Relaxed surfaces of TbCu4Cd (F-43m)

Miller indices refer to the conventional cell with roughly a = 7.2 Å. A slab's termination, or an adsorbate's site, needn't be the most stable one. Unless it was free, the lattice is the bulk crystal's, which may come from another functional.

A (111) slab (2 Cd, 8 Cu and 2 Tb atoms), relaxed in RPBE with the first 6 atoms held:
12
Lattice="5.1835 0 0 -2.5917 4.489 0 0 0 22.2538" pbc="T T F"
Cu 0 1.468 6.588
Cu -1.32 3.755 6.588
Cu 1.32 3.755 6.588
Cd 2.592 1.496 8.023
Cu 0 2.993 8.541
Tb 0 0 9.081
Cu -1.293 2.246 10.677
Cu 1.293 2.246 10.677
Cu 0 4.485 10.677
Cd 0 0 12.325
Cu 2.592 1.496 12.734
Tb 0 2.993 13.216

A (111) slab (2 Cd, 8 Cu and 2 Tb atoms), relaxed in RPBE with the first 6 atoms held:
12
Lattice="5.1835 0 0 -2.5917 4.489 0 0 0 22.2538" pbc="T T F"
Tb 0 2.993 6.548
Cu 2.592 1.496 7.014
Cd 0 0 7.427
Cu 2.592 0.01 9.081
Cu 1.305 2.239 9.081
Cu 3.879 2.239 9.081
Tb 0 0 10.664
Cu 0 2.993 11.174
Cd 2.592 1.496 11.998
Cu 0 1.473 13.17
Cu -1.316 3.753 13.17
Cu 1.316 3.753 13.17

A (111) slab with C added as an adsorbate (1 C, 2 Cd, 8 Cu and 2 Tb atoms), relaxed in RPBE with the first 6 atoms held:
13
Lattice="5.1835 0 0 -2.5917 4.489 0 0 0 22.2538" pbc="T T F"
Cu 0 1.468 6.588
Cu -1.32 3.755 6.588
Cu 1.32 3.755 6.588
Cd 2.592 1.496 8.023
Cu 0 2.993 8.541
Tb 0 0 9.081
Cu -1.266 2.262 10.706
Cu 1.304 2.274 10.686
Cu 0.029 4.481 10.686
Cd 2.484 4.427 12.244
Cu 2.624 1.515 12.71
Tb -0.091 2.94 13.539
C 1.309 0.756 13.795

A (111) slab with C added as an adsorbate (1 C, 2 Cd, 8 Cu and 2 Tb atoms), relaxed in RPBE with the first 6 atoms held:
13
Lattice="5.1835 0 0 -2.5917 4.489 0 0 0 22.2538" pbc="T T F"
Tb 0 2.993 6.548
Cu 2.592 1.496 7.014
Cd 0 0 7.427
Cu 2.592 0.01 9.081
Cu 1.305 2.239 9.081
Cu 3.879 2.239 9.081
Tb 0 0 10.641
Cu 0 2.993 11.169
Cd 2.592 1.496 11.976
Cu 0 1.558 13.259
Cu -1.242 3.71 13.259
Cu 1.242 3.71 13.259
C 0 0 14.248

A (311) slab (4 Cd, 16 Cu and 4 Tb atoms), relaxed in RPBE with the first 13 atoms held:
24
Lattice="5.1835 0 0 -2.5917 8.5958 0 0 0 23.3941" pbc="T T F"
Cd 0 6.145 6.424
Cu 1.258 3.536 6.829
Cu 3.925 3.536 6.829
Cu 2.592 7.793 6.81
Tb 2.592 0.762 7.017
Cu 2.592 5.479 7.764
Cd 0 1.563 8.65
Cu 2.592 3.12 8.936
Cu -1.305 7.421 8.921
Cu 1.305 7.421 8.921
Tb 0 4.689 9.203
Cu 2.592 0.792 10.034
Cd 2.592 5.47 10.86
Cu 1.326 2.772 11.146
Cu 3.858 2.772 11.146
Cu 0 7.018 11.115
Tb 0 0.046 11.464
Cu 0 4.685 12.313
Cu 0 2.333 13.323
Cu -1.297 6.638 13.293
Cu 1.297 6.638 13.293
Cd 2.592 0.706 13.356
Tb 2.592 3.942 13.587
Cu 0 0.006 14.222

A (311) slab with C added as an adsorbate (1 C, 4 Cd, 16 Cu and 4 Tb atoms), relaxed in RPBE with the first 13 atoms held:
25
Lattice="5.1835 0 0 -2.5917 8.5958 0 0 0 23.3941" pbc="T T F"
Cu 0 0.004 6.705
Tb 2.592 3.924 7.335
Cd 2.592 0.697 7.586
Cu 0 2.324 7.599
Cu -1.3 6.622 7.597
Cu 1.3 6.622 7.597
Cu 0 4.7 8.65
Tb 0 0 9.481
Cu 0 7.027 9.748
Cu 1.305 2.732 9.763
Cu 3.879 2.732 9.763
Cd 2.592 5.47 10.034
Cu 2.592 0.792 10.86
Tb -0.003 4.738 11.724
Cu 2.592 3.152 11.954
Cu -1.302 7.443 12.033
Cu 1.316 7.428 12.024
Cd 0.006 1.578 12.057
Cu 2.599 5.516 13.33
Tb 2.593 0.928 14.014
Cu 3.954 3.393 14.15
Cu 2.593 8.238 14.135
Cu 1.234 3.404 14.153
C 0.007 1.749 14.435
Cd 0.001 6.102 14.49

A (311) slab with C added as an adsorbate (1 C, 4 Cd, 16 Cu and 4 Tb atoms), relaxed in RPBE with the first 13 atoms held:
25
Lattice="5.1835 0 0 -2.5917 8.5958 0 0 0 23.3941" pbc="T T F"
Cd 0 6.145 6.424
Cu 1.258 3.536 6.829
Cu 3.925 3.536 6.829
Cu 2.592 7.793 6.81
Tb 2.592 0.762 7.017
Cu 2.592 5.479 7.764
Cd 0 1.563 8.65
Cu 2.592 3.12 8.936
Cu -1.305 7.421 8.921
Cu 1.305 7.421 8.921
Tb 0 4.689 9.203
Cu 2.592 0.792 10.034
Cd 2.592 5.47 10.86
Cu 0.041 7.071 11.129
Cu 3.87 2.739 11.187
Cu 1.347 2.779 11.153
Tb -0.008 0.062 11.46
Cu -0.077 4.761 12.099
Cd 2.593 0.722 13.291
Cu -1.313 6.738 13.251
Cu 0.321 2.494 13.492
Cu 1.279 6.364 13.532
Tb 2.978 3.997 13.921
C 0.609 4.437 13.899
Cu 5.104 0.035 14.172

A (311) slab (4 Cd, 16 Cu and 4 Tb atoms), relaxed in RPBE with the first 13 atoms held:
24
Lattice="5.1835 0 0 -2.5917 8.5958 0 0 0 23.3941" pbc="T T F"
Cu 0 0.004 6.705
Tb 2.592 3.924 7.335
Cd 2.592 0.697 7.586
Cu 0 2.324 7.599
Cu -1.3 6.622 7.597
Cu 1.3 6.622 7.597
Cu 0 4.7 8.65
Tb 0 0 9.481
Cu 0 7.027 9.748
Cu 1.305 2.732 9.763
Cu 3.879 2.732 9.763
Cd 2.592 5.47 10.034
Cu 2.592 0.792 10.86
Tb 0 4.679 11.686
Cu 1.297 7.426 11.948
Cu 2.591 3.051 11.964
Cu -1.297 7.426 11.951
Cd -0.003 1.529 12.295
Cu 2.59 5.467 13.092
Tb 2.588 0.732 13.896
Cu 1.261 3.538 14.062
Cu 3.925 3.533 14.06
Cu 2.596 7.759 14.066
Cd -0.003 6.14 14.466

A (100) slab (2 Cd, 8 Cu and 2 Tb atoms), relaxed in RPBE with the first 6 atoms held:
12
Lattice="5.1835 0 0 0 5.1835 0 0 0 21.8007" pbc="T T F"
Tb 0 0 6.573
Cu 2.592 1.311 7.356
Cu 2.592 3.873 7.356
Cd 0 2.592 8.273
Cu 1.287 0 9.195
Cu 3.897 0 9.195
Tb 2.592 2.592 10.142
Cu 0 1.256 11.051
Cu 0 3.928 11.051
Cd 2.592 0 12.14
Cu 1.348 2.592 12.695
Cu 3.835 2.592 12.695

A (100) slab with C added as an adsorbate (1 C, 2 Cd, 8 Cu and 2 Tb atoms), relaxed in RPBE with the first 6 atoms held:
13
Lattice="5.1835 0 0 0 5.1835 0 0 0 21.8007" pbc="T T F"
Cu 1.351 2.592 6.627
Cu 3.832 2.592 6.627
Cd 2.592 0 7.194
Cu 0 1.287 8.285
Cu 0 3.897 8.285
Tb 2.592 2.592 9.195
Cu 1.389 0 10.064
Cu 4.032 5.177 10.207
Cd 5.098 2.723 11.007
Cu 2.841 1.263 11.95
Cu 2.629 3.861 12.031
C 1.48 2.448 12.715
Tb 0.389 0.261 12.87

A (100) slab with C added as an adsorbate (1 C, 2 Cd, 8 Cu and 2 Tb atoms), relaxed in RPBE with the first 6 atoms held:
13
Lattice="5.1835 0 0 0 5.1835 0 0 0 21.8007" pbc="T T F"
Cu 1.351 2.592 6.627
Cu 3.832 2.592 6.627
Cd 2.592 0 7.194
Cu 0 1.287 8.285
Cu 0 3.897 8.285
Tb 2.592 2.592 9.195
Cu 1.388 0 10.066
Cu 4.031 0 10.223
Cd 5.104 2.592 10.995
Cu 2.743 1.296 11.997
Cu 2.743 3.887 11.997
C 1.466 2.592 12.735
Tb 0.395 0 12.841

A (100) slab (2 Cd, 8 Cu and 2 Tb atoms), relaxed in RPBE with the first 6 atoms held:
12
Lattice="5.1835 0 0 0 5.1835 0 0 0 21.8007" pbc="T T F"
Cu 1.351 2.592 6.627
Cu 3.832 2.592 6.627
Cd 2.592 0 7.194
Cu 0 1.287 8.285
Cu 0 3.897 8.285
Tb 2.592 2.592 9.195
Cu 1.274 0.005 10.128
Cu 3.919 0.003 10.129
Cd 0.002 2.6 11.066
Cu 2.596 3.881 11.945
Cu 2.598 1.317 11.952
Tb 0.008 0.008 12.756

A (111) slab (4 Cd, 16 Cu and 4 Tb atoms), relaxed in r2SCAN with the first 8 atoms held:
24
Lattice="5.0579 0 0 -2.5289 4.3802 0 0 0 30.346" pbc="T T F"
Cd 0 0 13.364
Cu 2.529 1.46 13.868
Tb 0 2.92 14.397
Cu 1.254 0.724 15.949
Cu 3.804 0.724 15.949
Cu 2.529 2.932 15.949
Cd 0 2.92 17.494
Cu 0 0 17.997
Cu 0 1.444 7.836
Cu -1.278 3.658 7.836
Cu 1.278 3.658 7.836
Cd 2.529 1.46 8.935
Cu 0 2.92 9.789
Tb 0 0 10.293
Cu 2.529 0.015 11.826
Cu 1.277 2.183 11.826
Cu 3.781 2.183 11.826
Tb 2.529 1.46 18.505
Cu 0 1.463 20.067
Cu -1.262 3.649 20.067
Cu 1.262 3.649 20.067
Cd 2.529 1.46 21.66
Cu 0 2.92 22.061
Tb 0 0 22.583

A (111) slab (8 Cd, 32 Cu and 8 Tb atoms), relaxed in r2SCAN with the first 22 atoms held:
48
Lattice="5.0579 0 0 0 8.7605 0 0 0 31.8989" pbc="T T F"
Cu 2.529 1.46 12.323
Cu 0 5.84 12.323
Tb 0 2.92 12.852
Tb 2.529 7.3 12.852
Cu 1.254 0.724 14.405
Cu 3.804 0.724 14.405
Cu 2.529 2.932 14.405
Cu 1.275 5.104 14.405
Cu 3.783 5.104 14.405
Cu 0 7.312 14.405
Cd 0 2.92 15.949
Cd 2.529 7.3 15.949
Cu 0 0 16.453
Cu 2.529 4.38 16.453
Tb 2.529 1.46 16.982
Tb 0 5.84 16.982
Cu 0 1.472 18.535
Cu 1.254 3.644 18.535
Cu 3.804 3.644 18.535
Cu 2.529 5.852 18.535
Cu 1.275 8.024 18.535
Cu 3.783 8.024 18.535
Cd 2.529 1.47 7.732
Cu 0 2.747 8.263
Cu 2.529 7.444 8.334
Tb 2.529 4.453 8.663
Tb 0 8.663 8.681
Cu 0 4.395 10.204
Cu 1.283 2.194 10.274
Cu 3.775 2.194 10.274
Cu 1.244 6.528 10.254
Cu 3.814 6.528 10.254
Cu 2.529 0.009 10.354
Cd 0 0 11.792
Cd 2.529 4.376 11.769
Cd 2.529 1.475 20.05
Cd 0 5.825 20.049
Cu 0 2.916 20.57
Cu 2.529 7.302 20.578
Tb 0 8.759 21.051
Tb 2.529 4.378 21.152
Cu 1.26 2.16 22.63
Cu 3.798 2.16 22.63
Cu 0 4.389 22.59
Cu 1.243 6.585 22.625
Cu 3.815 6.585 22.625
Cu 2.529 0.001 22.694
Cd 0 8.76 23.999

A (311) slab (5 Cd, 20 Cu and 5 Tb atoms), relaxed in r2SCAN with the first 11 atoms held:
30
Lattice="5.0579 0 0 -2.5289 8.3875 0 0 0 25.3569" pbc="T T F"
Cu 1.275 2.666 10.934
Cu 3.783 2.666 10.934
Cu 0 6.856 10.916
Cd 2.529 5.338 11.197
Cu 2.529 0.775 12.003
Tb 0 4.575 12.814
Cu 2.529 3.044 13.073
Cu -1.275 7.241 13.091
Cu 1.275 7.241 13.091
Cd 0 1.525 13.354
Cu 2.529 5.35 14.16
Cu 2.529 8.377 7.935
Tb 2.529 3.828 8.512
Cd 2.529 0.662 8.805
Cu 0 2.253 8.817
Cu -1.264 6.46 8.831
Cu 1.264 6.46 8.831
Cu 0 4.559 9.78
Tb 0 0.023 10.64
Tb 2.529 0.75 14.936
Cu 1.266 3.445 15.232
Cu 3.792 3.445 15.232
Cu 2.529 7.568 15.228
Cd 0 6.072 15.554
Cu 0 1.528 16.336
Tb 2.529 5.331 17.163
Cu 0 3.754 17.28
Cu -1.224 8.049 17.262
Cu 1.224 8.049 17.262
Cd 2.529 2.182 17.614

A (100) slab (4 Cd, 16 Cu and 4 Tb atoms), relaxed in r2SCAN with the first 9 atoms held:
24
Lattice="5.0579 0 0 0 5.0579 0 0 0 28.7991" pbc="T T F"
Cu 0 1.254 12.153
Cu 0 3.804 12.153
Cd 2.529 0 13.055
Cu 1.275 2.529 13.956
Cu 3.783 2.529 13.956
Tb 0 0 14.843
Cu 2.529 1.275 15.73
Cu 2.529 3.783 15.73
Cd 0 2.529 16.631
Tb 0 0 7.799
Cu 2.529 1.291 8.609
Cu 2.529 3.767 8.609
Cd 0 2.529 9.471
Cu 1.246 0 10.371
Cu 3.812 0 10.371
Tb 2.529 2.529 11.278
Cu 1.254 0 17.525
Cu 3.804 0 17.525
Tb 2.529 2.529 18.423
Cu 0 1.216 19.324
Cu 0 3.842 19.324
Cd 2.529 0 20.369
Cu 1.306 2.529 20.916
Cu 3.752 2.529 20.916

A (110) slab (5 Cd, 20 Cu and 5 Tb atoms), relaxed in r2SCAN:
30
Lattice="5.0579 0 0 0 7.1529 0 0 0 28.0455" pbc="T T F"
Cu 0 2.793 7.945
Cd 0 5.493 8.824
Cu 1.26 0.866 9.016
Cu 3.798 0.866 9.016
Tb 2.529 3.621 8.956
Cu 2.529 6.231 10.146
Cu 0 2.668 10.305
Cd 2.529 1.774 11.491
Cu 1.27 4.441 11.485
Cu 3.787 4.441 11.485
Tb 0 7.087 11.479
Cu 0 2.686 12.759
Cu 2.529 6.262 12.756
Cu 1.265 0.862 14.023
Cu 3.793 0.862 14.023
Tb 2.529 3.557 14.023
Cd 0 5.345 14.023
Cu 0 2.686 15.287
Cu 2.529 6.262 15.29
Cd 2.529 1.774 16.554
Cu 1.27 4.441 16.56
Cu 3.787 4.441 16.56
Tb 0 7.087 16.566
Cu 0 2.668 17.741
Cu 2.529 6.231 17.899
Cu 1.26 0.866 19.03
Cu 3.798 0.866 19.03
Tb 2.529 3.621 19.089
Cd 0 5.493 19.221
Cu 0 2.793 20.101

A (331) slab (7 Cd, 28 Cu and 7 Tb atoms), relaxed in r2SCAN with the first 16 atoms held:
42
Lattice="5.0579 0 0 2.5289 11.0234 0 0 0 26.6703" pbc="T T F"
Cu 2.529 0.005 11.576
Cu 3.804 5.505 11.589
Cu 6.312 5.505 11.589
Cd 2.529 2.901 12.203
Cu 2.529 7.552 12.416
Tb 5.058 1.16 12.613
Cu 5.058 4.066 13.217
Cu 3.783 9.566 13.23
Cu 6.333 9.566 13.23
Cd 5.058 6.962 13.844
Cu 2.529 0.59 14.057
Tb 2.529 5.222 14.254
Cu 1.275 2.604 14.871
Cu 3.783 2.604 14.871
Cu 2.529 8.127 14.858
Cd 0 0 15.485
Tb 5.058 0.105 7.865
Cu 5.058 3.03 8.482
Cu 3.795 8.452 8.482
Cu 6.321 8.452 8.482
Cd 5.058 5.893 8.772
Cu 5.058 10.492 9.121
Tb 2.529 4.046 9.274
Cu 1.29 1.454 9.949
Cu 3.768 1.454 9.949
Cu 2.529 6.883 9.886
Cd 2.529 9.881 10.621
Cu 5.058 3.491 10.838
Tb 5.058 8.084 10.976
Cu 5.058 4.655 15.685
Tb 5.058 9.278 15.837
Cu 2.529 1.167 16.444
Cu 3.776 6.681 16.518
Cu 6.34 6.681 16.518
Cu 2.529 8.711 17.344
Tb 5.058 2.371 17.511
Cd 2.529 4.309 17.475
Cu 5.058 5.283 18.018
Cu 3.808 10.693 18.084
Cu 6.307 10.693 18.084
Cd 5.058 8.115 18.582
Cu 2.529 1.778 18.731

A (211) slab (7 Cd, 28 Cu and 7 Tb atoms), relaxed in r2SCAN with the first 18 atoms held:
42
Lattice="5.0579 0 0 0 12.3892 0 0 0 24.8886" pbc="T T F"
Cu 2.529 0.529 10.622
Cd 2.529 5.162 10.622
Cu 0 6.707 10.61
Tb 2.529 8.259 10.622
Cu 1.254 10.836 11.358
Cu 3.804 10.836 11.358
Cd 0 1.032 12.082
Cu 2.529 2.577 12.07
Tb 0 4.13 12.082
Cu 0 8.788 12.082
Cu 1.275 6.707 12.818
Cu 3.783 6.707 12.818
Tb 2.529 0 13.542
Cu 2.529 4.659 13.542
Cd 2.529 9.292 13.542
Cu 0 10.836 13.53
Cu 1.254 2.577 14.278
Cu 3.804 2.577 14.278
Tb 2.529 4.201 7.694
Cd 2.529 1.113 7.762
Cu 0 2.522 7.814
Cu 2.529 8.761 7.959
Cu 1.264 6.701 8.484
Cu 3.794 6.701 8.484
Cd 0 9.204 8.924
Cu 0 4.675 9.088
Cu 2.529 10.869 9.146
Tb 0 12.349 9.143
Cu 1.285 2.619 9.912
Cu 3.773 2.619 9.912
Cd 0 5.139 15.02
Cu 2.529 6.67 14.955
Tb 0 8.291 14.985
Cu 0 0.482 15.066
Cu 1.298 10.859 15.706
Cu 3.76 10.859 15.706
Cd 2.529 0.932 16.416
Cu 0 2.54 16.351
Cu 2.529 8.785 16.357
Tb 2.529 4.106 16.479
Cu 1.239 6.755 17.022
Cu 3.819 6.755 17.022

A (210) slab (7 Cd, 28 Cu and 7 Tb atoms), relaxed in r2SCAN with the first 16 atoms held:
42
Lattice="7.1529 0 0 -3.5765 7.9972 0 0 0 26.5892" pbc="T T F"
Cd 1.788 0.8 11.292
Cu 0.887 3.595 11.682
Cu 2.69 7.587 11.695
Tb 0 6.398 12.092
Cu 4.463 1.203 12.501
Cu 2.69 5.208 12.488
Cd -1.788 3.999 12.891
Cu 2.69 2.789 13.295
Cu -2.69 6.794 13.281
Tb 0 1.599 13.691
Cu 2.69 0.41 14.088
Cu 0.887 4.402 14.101
Cd 1.788 7.197 14.491
Cu 4.463 1.996 14.881
Cu -0.887 5.988 14.894
Tb 3.576 4.798 15.291
Cu 2.776 3.54 7.952
Cd 5.343 2.588 8.208
Cu 2.728 1.214 8.668
Cu 4.41 5.186 8.657
Tb -3.561 7.98 8.91
Cu 0.838 2.769 9.27
Cu -0.895 6.812 9.35
Cd 1.615 5.553 9.478
Cu 4.527 0.301 10.036
Cu -0.859 4.414 10.097
Tb 3.534 3.232 10.544
Cu -0.884 1.984 10.885
Cu -2.692 6.039 10.927
Cu -0.874 3.587 15.666
Cu -2.709 7.58 15.651
Cd 1.788 2.375 16.127
Cu 0.858 5.153 16.428
Cu 6.186 1.18 16.524
Tb 3.567 0.012 16.944
Cu 4.453 2.878 17.228
Cu 2.644 6.784 17.331
Cu 0.82 0.359 17.909
Cu 2.669 4.362 17.948
Cd -1.963 5.67 17.918
Tb -0.121 3.129 18.396
Cu 0.721 5.831 18.676
